Relaxed structures: K2AgGaH6

Hydrostatic pressure was applied to K2AgGaH6. The atoms and the lattice relaxed at each pressure.

K2AgGaH6 (Fm-3m), at 3 GPa, relaxed in PBEsol (GPAW):
{"group": "Fm-3m", "cell": {"a": 7.618}, "sites": [["Ag", "4b", 0, 0, 0.5], ["Ga", "4a", 0, 0, 0], ["H", "24e", 0, 0, 0.2428], ["K", "8c", 0.25, 0.25, 0.25]]}

K2AgGaH6 (Fm-3m), at 6 GPa, relaxed in PBEsol (GPAW):
{"group": "Fm-3m", "cell": {"a": 7.512}, "sites": [["Ag", "4b", 0, 0, 0.5], ["Ga", "4a", 0, 0, 0], ["H", "24e", 0, 0, 0.2435], ["K", "8c", 0.25, 0.25, 0.25]]}

K2AgGaH6 (Fm-3m), at 9 GPa, relaxed in PBEsol (GPAW):
{"group": "Fm-3m", "cell": {"a": 7.421}, "sites": [["Ag", "4b", 0, 0, 0.5], ["Ga", "4a", 0, 0, 0], ["H", "24e", 0, 0, 0.2439], ["K", "8c", 0.25, 0.25, 0.25]]}
